Relaxed structures: P-6m2 WN(10-10) on I4/mmm PbF4(001)

9 cells of WN(10-10) on 4 of PbF4(001), with [0001] along [100]; the film is strained by +0.3% and −1.2% in the plane and +0.6% along its normal. The learned potential PET-MAD placed the film on the substrate, for up to three pairs of terminations. DFT then relaxed up to 6 Å on each side of the interface, with the rest of the substrate held and the rest of the film rigid, and the same atoms of each slab alone.

The strained slab of P-6m2 WN(10-10) alone (45 N and 45 W atoms), relaxed in r2SCAN+rVV10:
90
Lattice="8.5613 0 0 0 8.5613 0 0 0 24" pbc="T T F"
N 2.491 2.756 6.726
N 5.345 2.756 6.726
N 8.199 2.756 6.726
N 2.491 5.61 6.726
N 5.345 5.61 6.726
N 8.199 5.61 6.726
N 2.491 8.464 6.726
N 5.345 8.464 6.726
N 8.199 8.464 6.726
W 1.065 1.33 7.431
W 3.918 1.33 7.431
W 6.772 1.33 7.431
W 1.065 4.184 7.431
W 3.918 4.184 7.431
W 6.772 4.183 7.431
W 1.065 7.037 7.431
W 3.918 7.037 7.431
W 6.772 7.037 7.431
N 2.491 1.33 9.103
N 5.345 1.33 9.103
N 8.199 1.33 9.103
N 2.492 4.184 9.103
N 5.345 4.184 9.103
N 8.199 4.184 9.103
N 2.491 7.037 9.103
N 5.345 7.037 9.103
N 8.199 7.037 9.103
W 1.064 2.757 9.882
W 3.918 2.757 9.882
W 6.772 2.757 9.882
W 1.064 5.611 9.882
W 3.918 5.611 9.882
W 6.772 5.611 9.882
W 1.064 8.464 9.882
W 3.918 8.464 9.882
W 6.772 8.464 9.882
N 2.492 2.756 11.549
N 5.346 2.756 11.549
N 8.2 2.756 11.549
N 2.492 5.61 11.549
N 5.346 5.61 11.549
N 8.2 5.61 11.549
N 2.492 8.464 11.549
N 5.346 8.464 11.549
N 8.2 8.464 11.549
W 1.067 1.331 12.376
W 3.921 1.331 12.376
W 6.775 1.331 12.376
W 1.067 4.184 12.376
W 3.921 4.184 12.376
W 6.775 4.184 12.376
W 1.067 7.038 12.376
W 3.921 7.038 12.376
W 6.775 7.038 12.376
N 2.496 1.331 14.017
N 5.35 1.331 14.017
N 8.204 1.331 14.017
N 2.496 4.185 14.017
N 5.35 4.185 14.017
N 8.204 4.185 14.017
N 2.496 7.039 14.017
N 5.35 7.039 14.017
N 8.204 7.039 14.017
W 1.075 2.758 14.863
W 3.929 2.758 14.863
W 6.783 2.758 14.863
W 1.075 5.612 14.863
W 3.929 5.612 14.863
W 6.783 5.612 14.863
W 1.075 8.465 14.863
W 3.929 8.465 14.863
W 6.783 8.465 14.863
N 2.498 2.758 16.52
N 5.352 2.758 16.52
N 8.206 2.758 16.52
N 2.498 5.612 16.52
N 5.352 5.612 16.52
N 8.206 5.612 16.52
N 2.498 8.465 16.52
N 5.352 8.465 16.52
N 8.206 8.465 16.52
W 1.068 1.33 17.241
W 3.922 1.33 17.241
W 6.776 1.33 17.241
W 1.068 4.184 17.241
W 3.922 4.184 17.241
W 6.776 4.184 17.241
W 1.068 7.037 17.241
W 3.922 7.037 17.241
W 6.776 7.037 17.241
